Relaxed crystal structures

TlLu15Bi16O48 (R3), relaxed in r2SCANh:
{"group": "R3", "cell": {"a": 11.939, "c": 29.824}, "sites": [["Tl", "3a", 0, 0, -0.0032], ["Lu", "3a", 0, 0, 0.2494], ["Lu", "3a", 0, 0, 0.5], ["Lu", "3a", 0, 0, 0.7502], ["Lu", "9b", 0.501, 0.0004, -0.0001], ["Lu", "9b", 0.4996, -0.001, 0.2499], ["Lu", "9b", 0.5003, 0.0002, 0.5], ["Lu", "9b", 0.5003, 0.0009, 0.7499], ["Bi", "3a", 0, 0, 0.1034], ["Bi", "3a", 0, 0, 0.3545], ["Bi", "3a", 0, 0, 0.6053], ["Bi", "3a", 0, 0, 0.8552], ["Bi", "9b", 0.4999, -0.0003, 0.1051], ["Bi", "9b", 0.4992, -0.0004, 0.3558], ["Bi", "9b", 0.5001, 0.0007, 0.6051], ["Bi", "9b", 0.4993, -0.0005, 0.8549], ["O", "9b", 0.189, 0.0446, 0.9715], ["O", "9b", 0.6875, 0.0497, 0.9719], ["O", "9b", 0.185, 0.5506, 0.971], ["O", "9b", 0.6854, 0.5489, 0.9715], ["O", "9b", 0.1852, 0.0488, 0.4714], ["O", "9b", 0.6859, 0.0487, 0.4714], ["O", "9b", 0.1857, 0.5494, 0.4716], ["O", "9b", 0.6856, 0.5505, 0.4712], ["O", "9b", 0.1214, 0.1488, 0.0549], ["O", "9b", 0.6179, 0.1478, 0.0549], ["O", "9b", 0.1176, 0.6475, 0.0548], ["O", "9b", 0.6169, 0.6475, 0.0546], ["O", "9b", 0.1176, 0.1474, 0.5549], ["O", "9b", 0.6178, 0.1481, 0.5542], ["O", "9b", 0.1178, 0.6478, 0.5552], ["O", "9b", 0.6176, 0.6476, 0.5548]]}

Lu15Bi16RhO48 (R3), relaxed in r2SCANh:
{"group": "R3", "cell": {"a": 11.878, "c": 29.672}, "sites": [["Rh", "3a", 0, 0, 0.0054], ["Lu", "3a", 0, 0, 0.2511], ["Lu", "3a", 0, 0, 0.4996], ["Lu", "3a", 0, 0, 0.7497], ["Lu", "9b", 0.4997, 0.0003, 0.0003], ["Lu", "9b", 0.5011, 0.0018, 0.2496], ["Lu", "9b", 0.4983, -0.0002, 0.5], ["Lu", "9b", 0.4983, 0.0014, 0.7495], ["Bi", "3a", 0, 0, 0.1044], ["Bi", "3a", 0, 0, 0.3565], ["Bi", "3a", 0, 0, 0.605], ["Bi", "3a", 0, 0, 0.8564], ["Bi", "9b", 0.5051, 0.003, 0.1058], ["Bi", "9b", 0.5071, 0.0128, 0.3546], ["Bi", "9b", 0.4976, -0.0058, 0.6064], ["Bi", "9b", 0.4995, -0.0039, 0.8555], ["O", "9b", 0.1723, 0.0481, 0.9705], ["O", "9b", 0.6854, 0.0459, 0.9709], ["O", "9b", 0.1861, 0.5452, 0.9725], ["O", "9b", 0.6902, 0.5584, 0.972], ["O", "9b", 0.1872, 0.0504, 0.4717], ["O", "9b", 0.683, 0.0515, 0.4697], ["O", "9b", 0.1863, 0.5455, 0.4714], ["O", "9b", 0.6859, 0.5433, 0.4712], ["O", "9b", 0.105, 0.1491, 0.0499], ["O", "9b", 0.6223, 0.1477, 0.0549], ["O", "9b", 0.1188, 0.6493, 0.0543], ["O", "9b", 0.618, 0.6442, 0.0559], ["O", "9b", 0.1182, 0.1476, 0.5554], ["O", "9b", 0.6184, 0.1467, 0.5555], ["O", "9b", 0.1186, 0.6476, 0.5535], ["O", "9b", 0.6203, 0.6485, 0.5544]]}

PbLu15Bi15PdO48 (R3), relaxed in r2SCANh:
{"group": "R3", "cell": {"a": 11.885, "c": 29.717}, "sites": [["Pd", "3a", 0, 0, 0.0056], ["Lu", "3a", 0, 0, 0.2515], ["Lu", "3a", 0, 0, 0.4989], ["Lu", "3a", 0, 0, 0.7498], ["Lu", "9b", 0.4977, 0.0004, 0.0003], ["Lu", "9b", 0.5009, 0.0017, 0.2498], ["Lu", "9b", 0.4976, -0.0016, 0.5], ["Lu", "9b", 0.4964, -0.002, 0.7486], ["Pb", "3a", 0, 0, 0.1109], ["Bi", "3a", 0, 0, 0.3569], ["Bi", "3a", 0, 0, 0.6042], ["Bi", "3a", 0, 0, 0.8562], ["Bi", "9b", 0.5043, 0.0012, 0.1055], ["Bi", "9b", 0.5123, 0.014, 0.3552], ["Bi", "9b", 0.4995, -0.004, 0.6061], ["Bi", "9b", 0.4999, -0.0022, 0.8544], ["O", "9b", 0.1678, 0.05, 0.9711], ["O", "9b", 0.6842, 0.0465, 0.9709], ["O", "9b", 0.1866, 0.5448, 0.9728], ["O", "9b", 0.6926, 0.5631, 0.9724], ["O", "9b", 0.1861, 0.0531, 0.4707], ["O", "9b", 0.6825, 0.055, 0.469], ["O", "9b", 0.1869, 0.5456, 0.4715], ["O", "9b", 0.6859, 0.5505, 0.4714], ["O", "9b", 0.1072, 0.1525, 0.0455], ["O", "9b", 0.622, 0.1474, 0.055], ["O", "9b", 0.1182, 0.65, 0.0541], ["O", "9b", 0.6166, 0.6435, 0.0562], ["O", "9b", 0.1146, 0.1484, 0.5551], ["O", "9b", 0.6178, 0.147, 0.5557], ["O", "9b", 0.1175, 0.6483, 0.5534], ["O", "9b", 0.6185, 0.6482, 0.5549]]}

Lu15AgBi16O48 (P1), relaxed in r2SCAN:
{"group": "P1", "cell": {"a": 11.902, "b": 12.188, "c": 12.016, "alpha": 60.22, "beta": 61.35, "gamma": 58.39}, "sites": [["Ag", "1a", 0.0073, 0.0044, 0.9888], ["Lu", "1a", 0.2471, 0.2516, 0.2498], ["Lu", "1a", 0.4975, 0.4985, 0.4995], ["Lu", "1a", 0.7459, 0.7541, 0.7526], ["Lu", "1a", -0.0055, 0.4984, -0.0001], ["Lu", "1a", 0.4983, 0.4958, 0.0035], ["Lu", "1a", 0.4937, 0.0002, 0.0001], ["Lu", "1a", 0.237, 0.7505, 0.2552], ["Lu", "1a", 0.7396, 0.7464, 0.2565], ["Lu", "1a", 0.75, 0.2503, 0.2502], ["Lu", "1a", 0.4943, 0.0001, 0.5015], ["Lu", "1a", -0.0039, -0.0017, 0.502], ["Lu", "1a", -0.002, 0.5027, 0.4966], ["Lu", "1a", 0.7435, 0.2553, 0.7503], ["Lu", "1a", 0.2531, 0.2648, 0.739], ["Lu", "1a", 0.2403, 0.7574, 0.7557], ["Bi", "1a", 0.0887, 0.1391, 0.6742], ["Bi", "1a", 0.3399, 0.3599, 0.9257], ["Bi", "1a", 0.5824, 0.6286, 0.1729], ["Bi", "1a", 0.8343, 0.8575, 0.4261], ["Bi", "1a", 0.0893, 0.6337, 0.6756], ["Bi", "1a", 0.5836, 0.6345, 0.6801], ["Bi", "1a", 0.5949, 0.1212, 0.6785], ["Bi", "1a", 0.3424, 0.855, 0.9321], ["Bi", "1a", 0.839, 0.8541, 0.9382], ["Bi", "1a", 0.8478, 0.3508, 0.919], ["Bi", "1a", 0.5942, 0.1237, 0.1733], ["Bi", "1a", 0.0927, 0.1256, 0.1736], ["Bi", "1a", 0.0835, 0.6304, 0.1688], ["Bi", "1a", 0.843, 0.3545, 0.4259], ["Bi", "1a", 0.3434, 0.3584, 0.4161], ["Bi", "1a", 0.337, 0.8543, 0.4292], ["O", "1a", 0.9168, 0.8117, 0.1082], ["O", "1a", 0.8559, 0.1536, 0.0733], ["O", "1a", 0.1469, 0.9303, 0.0886], ["O", "1a", 0.9342, 0.3236, 0.1118], ["O", "1a", 0.3433, 0.662, 0.0843], ["O", "1a", 0.6487, 0.9226, 0.0947], ["O", "1a", 0.4318, 0.3252, 0.1154], ["O", "1a", 0.339, 0.167, 0.0781], ["O", "1a", 0.156, 0.4272, 0.087], ["O", "1a", 0.4159, 0.8343, 0.1078], ["O", "1a", 0.8265, 0.659, 0.0808], ["O", "1a", 0.663, 0.4139, 0.0882], ["O", "1a", 0.4383, 0.3253, 0.6104], ["O", "1a", 0.3468, 0.6614, 0.5868], ["O", "1a", 0.6611, 0.4259, 0.5831], ["O", "1a", 0.42, 0.8348, 0.629], ["O", "1a", 0.8443, 0.1611, 0.5851], ["O", "1a", 0.1681, 0.4388, 0.5698], ["O", "1a", 0.9259, 0.8303, 0.6165], ["O", "1a", 0.8401, 0.6639, 0.5808], ["O", "1a", 0.655, 0.9244, 0.5896], ["O", "1a", 0.9282, 0.3315, 0.6099], ["O", "1a", 0.3408, 0.1688, 0.5748], ["O", "1a", 0.1575, 0.9219, 0.589], ["O", "1a", 0.9113, 0.0904, 0.8422], ["O", "1a", 0.0853, 0.205, 0.8079], ["O", "1a", 0.168, 0.8792, 0.88], ["O", "1a", 0.9156, 0.5799, 0.8294], ["O", "1a", 0.589, 0.6676, 0.8379], ["O", "1a", 0.6741, 0.8826, 0.8651], ["O", "1a", 0.407, 0.5867, 0.8389], ["O", "1a", 0.5907, 0.1666, 0.835], ["O", "1a", 0.1836, 0.3857, 0.8597], ["O", "1a", 0.4102, 0.085, 0.8304], ["O", "1a", 0.0861, 0.67, 0.8378], ["O", "1a", 0.6794, 0.3824, 0.8615], ["O", "1a", 0.4048, 0.5824, 0.3351], ["O", "1a", 0.5815, 0.667, 0.3296], ["O", "1a", 0.6825, 0.38, 0.3602], ["O", "1a", 0.4155, 0.0817, 0.3304], ["O", "1a", 0.0969, 0.1597, 0.3331], ["O", "1a", 0.1811, 0.3762, 0.3657], ["O", "1a", 0.9161, 0.0812, 0.3325], ["O", "1a", 0.0783, 0.674, 0.328], ["O", "1a", 0.6768, 0.8675, 0.3736], ["O", "1a", 0.9116, 0.5738, 0.3327], ["O", "1a", 0.6045, 0.1534, 0.3312], ["O", "1a", 0.1813, 0.869, 0.3723]]}

Lu15AgBi16O48 (P1), relaxed in r2SCANh:
{"group": "P1", "cell": {"a": 11.935, "b": 12.225, "c": 12.006, "alpha": 60.1, "beta": 61.43, "gamma": 58.4}, "sites": [["Ag", "1a", 0.0085, 0.0042, 0.9881], ["Lu", "1a", 0.2467, 0.2505, 0.2505], ["Lu", "1a", 0.4977, 0.4999, 0.4989], ["Lu", "1a", 0.7458, 0.7541, 0.7536], ["Lu", "1a", -0.0062, 0.4977, 0.0011], ["Lu", "1a", 0.4985, 0.4963, 0.0038], ["Lu", "1a", 0.494, 0.0008, -0.0004], ["Lu", "1a", 0.2363, 0.7499, 0.2562], ["Lu", "1a", 0.739, 0.7459, 0.2582], ["Lu", "1a", 0.7505, 0.249, 0.2509], ["Lu", "1a", 0.4949, 0.0002, 0.5019], ["Lu", "1a", -0.0039, -0.002, 0.5025], ["Lu", "1a", -0.0026, 0.5026, 0.4975], ["Lu", "1a", 0.7445, 0.2549, 0.7503], ["Lu", "1a", 0.2536, 0.2649, 0.7389], ["Lu", "1a", 0.24, 0.7571, 0.7561], ["Bi", "1a", 0.0865, 0.1431, 0.673], ["Bi", "1a", 0.3351, 0.3612, 0.9259], ["Bi", "1a", 0.5769, 0.6361, 0.1706], ["Bi", "1a", 0.8307, 0.8569, 0.4265], ["Bi", "1a", 0.0855, 0.6366, 0.6764], ["Bi", "1a", 0.5793, 0.6394, 0.68], ["Bi", "1a", 0.5911, 0.1281, 0.6766], ["Bi", "1a", 0.3372, 0.8561, 0.9325], ["Bi", "1a", 0.834, 0.8543, 0.9401], ["Bi", "1a", 0.8442, 0.3496, 0.919], ["Bi", "1a", 0.5896, 0.1288, 0.1723], ["Bi", "1a", 0.0899, 0.128, 0.1732], ["Bi", "1a", 0.0779, 0.635, 0.1688], ["Bi", "1a", 0.839, 0.3542, 0.4256], ["Bi", "1a", 0.339, 0.3589, 0.4147], ["Bi", "1a", 0.3334, 0.855, 0.4287], ["O", "1a", 0.9132, 0.8154, 0.1141], ["O", "1a", 0.8617, 0.1525, 0.0709], ["O", "1a", 0.1465, 0.9274, 0.0889], ["O", "1a", 0.9324, 0.324, 0.1181], ["O", "1a", 0.3475, 0.6637, 0.083], ["O", "1a", 0.649, 0.9202, 0.0957], ["O", "1a", 0.429, 0.328, 0.1227], ["O", "1a", 0.3448, 0.168, 0.0767], ["O", "1a", 0.1572, 0.4242, 0.0871], ["O", "1a", 0.4137, 0.8364, 0.1125], ["O", "1a", 0.8321, 0.659, 0.0815], ["O", "1a", 0.6665, 0.4105, 0.0865], ["O", "1a", 0.4368, 0.3284, 0.619], ["O", "1a", 0.3516, 0.6633, 0.5852], ["O", "1a", 0.6631, 0.4243, 0.5821], ["O", "1a", 0.4181, 0.8371, 0.635], ["O", "1a", 0.8492, 0.1623, 0.5833], ["O", "1a", 0.1699, 0.4365, 0.5691], ["O", "1a", 0.9248, 0.8314, 0.623], ["O", "1a", 0.8452, 0.6645, 0.5805], ["O", "1a", 0.6575, 0.9225, 0.5887], ["O", "1a", 0.926, 0.3334, 0.6169], ["O", "1a", 0.3488, 0.1704, 0.5728], ["O", "1a", 0.1591, 0.9203, 0.5883], ["O", "1a", 0.9146, 0.0915, 0.8414], ["O", "1a", 0.0919, 0.199, 0.8071], ["O", "1a", 0.1661, 0.8751, 0.8851], ["O", "1a", 0.9163, 0.5807, 0.8299], ["O", "1a", 0.5926, 0.6644, 0.8365], ["O", "1a", 0.6747, 0.8737, 0.8742], ["O", "1a", 0.4078, 0.5885, 0.8389], ["O", "1a", 0.5972, 0.1609, 0.8332], ["O", "1a", 0.1817, 0.3794, 0.8661], ["O", "1a", 0.4132, 0.0856, 0.8289], ["O", "1a", 0.0915, 0.6647, 0.8365], ["O", "1a", 0.6776, 0.3758, 0.868], ["O", "1a", 0.4068, 0.5838, 0.3334], ["O", "1a", 0.5853, 0.6634, 0.3274], ["O", "1a", 0.6815, 0.3702, 0.3694], ["O", "1a", 0.4168, 0.0825, 0.3303], ["O", "1a", 0.1021, 0.1539, 0.3312], ["O", "1a", 0.1785, 0.3674, 0.3743], ["O", "1a", 0.9182, 0.0805, 0.3317], ["O", "1a", 0.0837, 0.6683, 0.3264], ["O", "1a", 0.6746, 0.8604, 0.3819], ["O", "1a", 0.9123, 0.575, 0.3332], ["O", "1a", 0.6095, 0.1485, 0.3288], ["O", "1a", 0.1795, 0.8629, 0.3786]]}

Lu15AgBi16O48 (P1), relaxed in HSEsol:
{"group": "P1", "cell": {"a": 11.798, "b": 12.108, "c": 11.923, "alpha": 60.18, "beta": 61.31, "gamma": 58.26}, "sites": [["Ag", "1a", 0.0085, 0.0062, 0.9866], ["Lu", "1a", 0.247, 0.2522, 0.2497], ["Lu", "1a", 0.4965, 0.498, 0.5005], ["Lu", "1a", 0.7457, 0.7534, 0.7531], ["Lu", "1a", -0.0051, 0.4982, -0.0003], ["Lu", "1a", 0.4976, 0.4953, 0.0042], ["Lu", "1a", 0.4927, -0.0005, 0.001], ["Lu", "1a", 0.2357, 0.7516, 0.2552], ["Lu", "1a", 0.7389, 0.7465, 0.2569], ["Lu", "1a", 0.7499, 0.2505, 0.2504], ["Lu", "1a", 0.4936, -0.0002, 0.5021], ["Lu", "1a", -0.0044, -0.0019, 0.5024], ["Lu", "1a", -0.0019, 0.5025, 0.4969], ["Lu", "1a", 0.7435, 0.2546, 0.7512], ["Lu", "1a", 0.2536, 0.2656, 0.7382], ["Lu", "1a", 0.2389, 0.7583, 0.757], ["Bi", "1a", 0.0903, 0.138, 0.674], ["Bi", "1a", 0.3417, 0.359, 0.9267], ["Bi", "1a", 0.5839, 0.6238, 0.1764], ["Bi", "1a", 0.8346, 0.8575, 0.4275], ["Bi", "1a", 0.0904, 0.6328, 0.6764], ["Bi", "1a", 0.5837, 0.6327, 0.6816], ["Bi", "1a", 0.5969, 0.1175, 0.6805], ["Bi", "1a", 0.3437, 0.854, 0.9341], ["Bi", "1a", 0.8393, 0.8538, 0.9394], ["Bi", "1a", 0.8485, 0.3501, 0.9205], ["Bi", "1a", 0.5956, 0.121, 0.1751], ["Bi", "1a", 0.0935, 0.1242, 0.175], ["Bi", "1a", 0.0838, 0.6293, 0.1704], ["Bi", "1a", 0.844, 0.3546, 0.4275], ["Bi", "1a", 0.345, 0.3582, 0.4166], ["Bi", "1a", 0.3377, 0.8535, 0.4311], ["O", "1a", 0.9174, 0.8101, 0.1074], ["O", "1a", 0.858, 0.1523, 0.072], ["O", "1a", 0.1442, 0.931, 0.0871], ["O", "1a", 0.936, 0.3217, 0.1093], ["O", "1a", 0.34, 0.6625, 0.0847], ["O", "1a", 0.6486, 0.9229, 0.0946], ["O", "1a", 0.4336, 0.3224, 0.1129], ["O", "1a", 0.3362, 0.1679, 0.078], ["O", "1a", 0.1572, 0.4281, 0.0858], ["O", "1a", 0.4152, 0.8329, 0.1045], ["O", "1a", 0.8248, 0.6602, 0.0803], ["O", "1a", 0.6629, 0.414, 0.0882], ["O", "1a", 0.4408, 0.3221, 0.6061], ["O", "1a", 0.3442, 0.6619, 0.5875], ["O", "1a", 0.6611, 0.426, 0.5829], ["O", "1a", 0.4205, 0.8329, 0.6271], ["O", "1a", 0.8416, 0.1621, 0.5849], ["O", "1a", 0.1694, 0.4405, 0.5681], ["O", "1a", 0.9264, 0.8286, 0.6144], ["O", "1a", 0.8375, 0.6647, 0.5808], ["O", "1a", 0.6545, 0.9246, 0.59], ["O", "1a", 0.9297, 0.3292, 0.6058], ["O", "1a", 0.337, 0.1701, 0.5741], ["O", "1a", 0.1571, 0.9225, 0.5892], ["O", "1a", 0.9126, 0.0911, 0.8436], ["O", "1a", 0.0832, 0.2091, 0.8048], ["O", "1a", 0.166, 0.8845, 0.8783], ["O", "1a", 0.9168, 0.579, 0.8285], ["O", "1a", 0.5864, 0.6686, 0.8385], ["O", "1a", 0.6744, 0.8857, 0.8624], ["O", "1a", 0.4069, 0.5861, 0.8387], ["O", "1a", 0.5889, 0.1671, 0.8355], ["O", "1a", 0.1857, 0.3893, 0.8565], ["O", "1a", 0.4105, 0.0844, 0.8298], ["O", "1a", 0.0829, 0.6724, 0.8379], ["O", "1a", 0.6806, 0.385, 0.8593], ["O", "1a", 0.4041, 0.5823, 0.3351], ["O", "1a", 0.578, 0.6693, 0.3303], ["O", "1a", 0.6827, 0.3877, 0.354], ["O", "1a", 0.4162, 0.0813, 0.3296], ["O", "1a", 0.0945, 0.1617, 0.333], ["O", "1a", 0.1826, 0.3803, 0.3624], ["O", "1a", 0.9164, 0.081, 0.3323], ["O", "1a", 0.0748, 0.6761, 0.3284], ["O", "1a", 0.6778, 0.8709, 0.3709], ["O", "1a", 0.912, 0.5729, 0.3325], ["O", "1a", 0.6029, 0.1544, 0.3316], ["O", "1a", 0.1826, 0.8718, 0.3703]]}

LaLu14AgBi16O48 (P1), no spin, relaxed in r2SCANh:
{"group": "P1", "cell": {"a": 11.978, "b": 12.223, "c": 12.084, "alpha": 59.85, "beta": 61.06, "gamma": 58.32}, "sites": [["Ag", "1a", 0.0048, 0.0127, 0.9801], ["Lu", "1a", 0.2513, 0.2499, 0.2494], ["Lu", "1a", 0.4956, 0.4976, 0.5017], ["Lu", "1a", 0.7481, 0.7512, 0.7556], ["Lu", "1a", -0.0006, 0.4994, 0.0016], ["Lu", "1a", 0.4954, 0.4996, 0.0049], ["Lu", "1a", 0.4939, -0.0049, 0.0031], ["Lu", "1a", 0.2386, 0.7515, 0.2538], ["Lu", "1a", 0.7374, 0.746, 0.2598], ["Lu", "1a", 0.7538, 0.2498, 0.2453], ["Lu", "1a", 0.4959, -0.0014, 0.5002], ["Lu", "1a", -0.0042, 0.0002, 0.5018], ["Lu", "1a", 0.0032, 0.5059, 0.493], ["Lu", "1a", 0.7365, 0.2545, 0.7528], ["La", "1a", 0.2459, 0.2632, 0.7471], ["Lu", "1a", 0.2396, 0.7627, 0.7565], ["Bi", "1a", 0.0769, 0.1398, 0.6669], ["Bi", "1a", 0.345, 0.3622, 0.9296], ["Bi", "1a", 0.5969, 0.6027, 0.1877], ["Bi", "1a", 0.8312, 0.8573, 0.4286], ["Bi", "1a", 0.0869, 0.6437, 0.6786], ["Bi", "1a", 0.581, 0.6374, 0.6812], ["Bi", "1a", 0.6025, 0.114, 0.6785], ["Bi", "1a", 0.3434, 0.8565, 0.9376], ["Bi", "1a", 0.8348, 0.8531, 0.9425], ["Bi", "1a", 0.8393, 0.3587, 0.9155], ["Bi", "1a", 0.5967, 0.1236, 0.1716], ["Bi", "1a", 0.093, 0.1275, 0.1769], ["Bi", "1a", 0.0771, 0.6397, 0.1673], ["Bi", "1a", 0.85, 0.3593, 0.4331], ["Bi", "1a", 0.3452, 0.3573, 0.4095], ["Bi", "1a", 0.3361, 0.85, 0.4297], ["O", "1a", 0.9106, 0.8186, 0.1133], ["O", "1a", 0.8559, 0.1611, 0.0668], ["O", "1a", 0.141, 0.9384, 0.0785], ["O", "1a", 0.9404, 0.3236, 0.1093], ["O", "1a", 0.3368, 0.663, 0.0852], ["O", "1a", 0.6456, 0.9188, 0.0994], ["O", "1a", 0.4355, 0.3236, 0.1166], ["O", "1a", 0.3407, 0.1677, 0.0754], ["O", "1a", 0.1626, 0.4263, 0.0872], ["O", "1a", 0.395, 0.8492, 0.0979], ["O", "1a", 0.8334, 0.6555, 0.0868], ["O", "1a", 0.6577, 0.4175, 0.0907], ["O", "1a", 0.4538, 0.3147, 0.6053], ["O", "1a", 0.346, 0.6603, 0.5886], ["O", "1a", 0.6594, 0.422, 0.5822], ["O", "1a", 0.4211, 0.8339, 0.6278], ["O", "1a", 0.8503, 0.1616, 0.5857], ["O", "1a", 0.1772, 0.4486, 0.5532], ["O", "1a", 0.9219, 0.8353, 0.6224], ["O", "1a", 0.8468, 0.6629, 0.5818], ["O", "1a", 0.6542, 0.9203, 0.5927], ["O", "1a", 0.9222, 0.3385, 0.5895], ["O", "1a", 0.3388, 0.1695, 0.5653], ["O", "1a", 0.1592, 0.9201, 0.587], ["O", "1a", 0.906, 0.0929, 0.838], ["O", "1a", 0.0542, 0.2327, 0.7855], ["O", "1a", 0.1612, 0.8967, 0.8676], ["O", "1a", 0.92, 0.5812, 0.8317], ["O", "1a", 0.5944, 0.6618, 0.8373], ["O", "1a", 0.6779, 0.8721, 0.8741], ["O", "1a", 0.4061, 0.5904, 0.8395], ["O", "1a", 0.593, 0.1599, 0.8351], ["O", "1a", 0.1905, 0.4021, 0.8577], ["O", "1a", 0.4252, 0.0694, 0.8277], ["O", "1a", 0.082, 0.6801, 0.8382], ["O", "1a", 0.6776, 0.3795, 0.8636], ["O", "1a", 0.4033, 0.5873, 0.335], ["O", "1a", 0.5827, 0.6633, 0.3355], ["O", "1a", 0.6737, 0.4016, 0.3373], ["O", "1a", 0.4213, 0.0803, 0.3272], ["O", "1a", 0.0996, 0.1605, 0.333], ["O", "1a", 0.1826, 0.3758, 0.364], ["O", "1a", 0.9165, 0.0856, 0.333], ["O", "1a", 0.0751, 0.679, 0.3231], ["O", "1a", 0.6784, 0.86, 0.3813], ["O", "1a", 0.9118, 0.5738, 0.3347], ["O", "1a", 0.6137, 0.1462, 0.3278], ["O", "1a", 0.1794, 0.8674, 0.3751]]}

Lu14AgBi16InO48 (P1), relaxed in r2SCANh:
{"group": "P1", "cell": {"a": 11.889, "b": 12.173, "c": 11.982, "alpha": 60.26, "beta": 61.47, "gamma": 58.47}, "sites": [["Ag", "1a", 0.004, 0.0082, 0.9856], ["Lu", "1a", 0.2494, 0.2513, 0.2494], ["Lu", "1a", 0.4946, 0.498, 0.5042], ["Lu", "1a", 0.7455, 0.7524, 0.7548], ["Lu", "1a", -0.0029, 0.4962, 0.0001], ["Lu", "1a", 0.4968, 0.4974, 0.0026], ["Lu", "1a", 0.491, -0.005, 0.0047], ["Lu", "1a", 0.2383, 0.7512, 0.2547], ["Lu", "1a", 0.7387, 0.7449, 0.2598], ["Lu", "1a", 0.7515, 0.25, 0.2482], ["Lu", "1a", 0.495, -0.0013, 0.5019], ["Lu", "1a", -0.0053, -0.0009, 0.5051], ["Lu", "1a", 0.0026, 0.5049, 0.495], ["In", "1a", 0.7392, 0.2529, 0.7542], ["Lu", "1a", 0.2535, 0.2643, 0.7367], ["Lu", "1a", 0.2394, 0.7581, 0.7579], ["Bi", "1a", 0.0843, 0.1387, 0.672], ["Bi", "1a", 0.3408, 0.3565, 0.9253], ["Bi", "1a", 0.595, 0.6042, 0.188], ["Bi", "1a", 0.8328, 0.8585, 0.4277], ["Bi", "1a", 0.0868, 0.6368, 0.6767], ["Bi", "1a", 0.5824, 0.6346, 0.6793], ["Bi", "1a", 0.5956, 0.1195, 0.6817], ["Bi", "1a", 0.3403, 0.8569, 0.9376], ["Bi", "1a", 0.8348, 0.8524, 0.942], ["Bi", "1a", 0.8458, 0.3508, 0.9174], ["Bi", "1a", 0.5943, 0.1243, 0.1721], ["Bi", "1a", 0.0915, 0.1261, 0.1774], ["Bi", "1a", 0.0812, 0.6337, 0.1679], ["Bi", "1a", 0.8496, 0.3557, 0.4367], ["Bi", "1a", 0.3462, 0.3568, 0.4145], ["Bi", "1a", 0.3354, 0.8526, 0.4309], ["O", "1a", 0.9139, 0.8134, 0.1119], ["O", "1a", 0.856, 0.1557, 0.0717], ["O", "1a", 0.1407, 0.9325, 0.0856], ["O", "1a", 0.9358, 0.3222, 0.1119], ["O", "1a", 0.3382, 0.6624, 0.0831], ["O", "1a", 0.6472, 0.9179, 0.098], ["O", "1a", 0.434, 0.324, 0.1174], ["O", "1a", 0.3405, 0.1656, 0.0786], ["O", "1a", 0.1599, 0.4242, 0.0857], ["O", "1a", 0.3997, 0.8442, 0.101], ["O", "1a", 0.8297, 0.6554, 0.0838], ["O", "1a", 0.6629, 0.4153, 0.0865], ["O", "1a", 0.4415, 0.322, 0.611], ["O", "1a", 0.3445, 0.6617, 0.5881], ["O", "1a", 0.6602, 0.4199, 0.5872], ["O", "1a", 0.4207, 0.8331, 0.6281], ["O", "1a", 0.8463, 0.1609, 0.5911], ["O", "1a", 0.1741, 0.4392, 0.566], ["O", "1a", 0.9239, 0.8322, 0.6223], ["O", "1a", 0.8459, 0.6644, 0.5806], ["O", "1a", 0.6555, 0.9224, 0.5911], ["O", "1a", 0.9261, 0.3351, 0.5973], ["O", "1a", 0.3434, 0.1687, 0.5729], ["O", "1a", 0.1584, 0.9212, 0.5897], ["O", "1a", 0.9091, 0.0947, 0.8375], ["O", "1a", 0.0806, 0.2127, 0.7987], ["O", "1a", 0.1608, 0.8878, 0.8757], ["O", "1a", 0.9164, 0.5802, 0.8304], ["O", "1a", 0.5936, 0.6615, 0.8365], ["O", "1a", 0.6725, 0.8812, 0.868], ["O", "1a", 0.4086, 0.5862, 0.8368], ["O", "1a", 0.5919, 0.1647, 0.8372], ["O", "1a", 0.1852, 0.3825, 0.8601], ["O", "1a", 0.4117, 0.0862, 0.83], ["O", "1a", 0.0877, 0.6683, 0.8383], ["O", "1a", 0.6803, 0.3759, 0.8624], ["O", "1a", 0.4024, 0.5847, 0.3375], ["O", "1a", 0.5822, 0.6637, 0.3368], ["O", "1a", 0.6736, 0.3999, 0.3423], ["O", "1a", 0.4184, 0.0806, 0.3293], ["O", "1a", 0.0974, 0.1605, 0.3354], ["O", "1a", 0.1833, 0.3753, 0.3661], ["O", "1a", 0.9143, 0.0847, 0.3357], ["O", "1a", 0.0782, 0.6744, 0.3257], ["O", "1a", 0.6782, 0.8628, 0.3788], ["O", "1a", 0.9126, 0.5712, 0.3347], ["O", "1a", 0.6088, 0.1497, 0.3297], ["O", "1a", 0.1781, 0.8688, 0.3755]]}
